Relaxed structures from a DFT study of the aqueous cleavage of the Si-N bond of Si(NHSiH3)3-NH2 (a cluster model of silicon nitride) by F⁻; 3 further explicit waters

They can include metastable forms and fragments. Learned potentials proposed many of the starting structures.

The reactants' complex (1 F, 20 H, 4 N, 3 O and 4 Si atoms, charge -1, singlet), relaxed in B3LYP-D4 in a continuum of water:
32
pbc="F F F"
Si 2.095 -1.627 -0.896
N 0.505 -1.037 -0.578
Si -0.018 0.588 -0.688
N 0.054 1.513 0.778
Si -1.19 2.434 1.562
N 1.061 1.373 -1.782
Si 1.641 2.999 -1.68
N -1.703 0.554 -1.087
F -0.98 -2.662 1.336
O -0.287 -4.912 0.256
O -3.076 -1.134 0.843
O 0.236 -0.876 2.828
H 2.459 -1.485 -2.33
H 3.155 -0.932 -0.114
H 2.13 -3.068 -0.539
H -0.076 -1.662 0.001
H 0.997 1.724 1.111
H -2.105 1.585 2.364
H -2.02 3.17 0.574
H -0.529 3.407 2.466
H 1.251 0.9 -2.666
H 2.405 3.288 -2.919
H 2.534 3.196 -0.509
H 0.541 3.992 -1.556
H -2.174 1.45 -1.223
H -1.955 -0.057 -1.864
H 0.574 -4.744 -0.153
H -0.542 -4.04 0.671
H -2.672 -0.489 0.218
H -2.326 -1.747 1.05
H 0.23 -0.113 2.222
H -0.215 -1.589 2.304

The products' complex (1 F, 20 H, 4 N, 3 O and 4 Si atoms, charge -1, singlet), relaxed in B3LYP-D4 in a continuum of water:
32
pbc="F F F"
Si -1.387 0.306 3.311
N -1.658 0.356 1.617
Si -0.454 0.205 0.353
N 0.408 1.637 -0.183
Si 1.693 2.427 0.639
N 0.071 -1.373 -0.181
Si 1.353 -2.305 0.472
N 2.058 0.108 -2.65
F 0.775 0.079 1.668
O -3.44 -1.77 -0.888
O -0.594 -0.132 -3.505
O -1.658 0.278 -0.968
H -2.717 0.448 3.972
H -0.801 -0.967 3.813
H -0.533 1.408 3.832
H -2.63 0.408 1.323
H 0.04 2.116 -1.002
H 2.01 3.664 -0.132
H 2.952 1.636 0.706
H 1.374 2.858 2.026
H -0.37 -1.746 -1.018
H 2.688 -1.648 0.422
H 1.458 -3.544 -0.352
H 1.142 -2.745 1.878
H 2.709 0.774 -3.07
H 1.795 0.475 -1.731
H -2.787 -1.022 -0.908
H 0.379 -0.069 -3.3
H -3.266 -2.217 -0.047
H -1.017 0.015 -2.627
H 2.577 -0.758 -2.493
H -2.172 1.098 -0.978

An intermediate (1 F, 20 H, 4 N, 3 O and 4 Si atoms, charge -1, singlet), relaxed in B3LYP-D4 in a continuum of water:
32
pbc="F F F"
Si -1.544 -1.108 2.573
N -1.316 -0.17 1.138
Si -0.229 -0.599 -0.173
N 1.326 0.168 -0.297
Si 2.762 -0.318 0.512
N -0.697 -1.845 -1.301
Si -0.341 -3.525 -1.171
N -1.027 0.788 -1.315
F 0.48 -1.833 0.863
O -0.359 3.329 -0.416
O -0.109 2.461 2.045
O 1.711 2.909 -1.9
H -2.682 -0.493 3.311
H -0.362 -1.078 3.471
H -1.896 -2.533 2.335
H -2.1 0.443 0.918
H 1.417 1.027 -0.842
H 3.258 -1.663 0.116
H 3.823 0.662 0.147
H 2.658 -0.315 1.996
H -1.199 -1.577 -2.144
H -0.896 -4.183 -2.387
H 1.113 -3.832 -1.13
H -0.96 -4.188 0.008
H -2.038 0.667 -1.428
H -0.633 0.763 -2.26
H -0.866 1.769 -0.957
H -0.927 4.087 -0.614
H -0.402 1.541 1.896
H -0.212 2.869 1.125
H 0.878 3.135 -1.351
H 1.372 2.643 -2.767

An intermediate (1 F, 20 H, 4 N, 3 O and 4 Si atoms, charge -1, singlet), relaxed in B3LYP-D4 in a continuum of water:
32
pbc="F F F"
Si -0.065 2.304 2.164
N -0.154 0.626 1.767
Si 0.452 -0.093 0.271
N -0.665 -0.439 -1.059
Si -1.497 0.769 -1.973
N 2.169 -0.073 -0.082
Si 3.048 1.162 -0.89
N 0.365 -1.808 0.92
F 0.45 1.631 -0.379
O -3.028 -0.047 1.575
O -2.15 -2.68 1.361
O 1.097 -1.658 -2.992
H -0.409 2.416 3.612
H 1.276 2.926 2.001
H -1.048 3.138 1.427
H -0.182 0.002 2.572
H -1.193 -1.304 -0.945
H -2.223 1.793 -1.177
H -0.618 1.473 -2.94
H -2.531 0.053 -2.777
H 2.687 -0.922 0.13
H 2.555 1.485 -2.256
H 4.446 0.662 -1.054
H 3.149 2.448 -0.148
H -1.188 -2.363 1.189
H 0.75 -2.489 0.261
H 0.899 -1.936 1.782
H -2.115 0.317 1.582
H -2.414 -3.137 0.549
H 0.485 -2.025 -3.647
H -2.86 -1.013 1.485
H 0.511 -1.216 -2.329

A reactant or product on its own (14 H, 4 N and 4 Si atoms, singlet), relaxed in B3LYP-D4 in a continuum of water:
22
pbc="F F F"
N -1.683 1.967 0.838
Si -0.598 0.756 0.29
N 0.693 1.296 -0.725
Si 1.184 0.576 -2.216
N 0.126 0.011 1.661
Si 1.791 -0.418 1.836
N -1.451 -0.433 -0.621
Si -1.485 -2.13 -0.303
H -1.323 2.717 1.427
H -2.371 2.342 0.186
H 1.184 2.15 -0.459
H 2.419 1.266 -2.667
H 1.474 -0.873 -2.068
H 0.166 0.707 -3.294
H -0.473 -0.176 2.466
H 2.691 0.764 1.925
H 2.274 -1.25 0.705
H 1.926 -1.196 3.094
H -2.026 -0.116 -1.403
H -2.265 -2.776 -1.39
H -2.129 -2.464 0.996
H -0.123 -2.722 -0.276

A reactant or product on its own (1 F, 12 H, 3 N and 4 Si atoms, singlet), relaxed in B3LYP-D4 in a continuum of water:
20
pbc="F F F"
F 2.335 0.497 1.567
Si 1.005 0.212 0.675
N 0.763 -1.472 0.594
Si -0.725 -2.318 0.884
N 1.253 0.856 -0.883
Si 0.947 0.055 -2.392
N -0.323 0.971 1.425
Si -1.495 1.994 0.653
H 1.566 -2.056 0.354
H -1.124 -2.294 2.315
H -0.524 -3.727 0.468
H -1.836 -1.725 0.099
H 1.613 1.81 -0.951
H 1.922 -1.033 -2.667
H 1.054 1.072 -3.465
H -0.41 -0.544 -2.41
H -0.46 0.817 2.426
H -0.924 3.302 0.241
H -2.584 2.236 1.629
H -2.053 1.347 -0.56
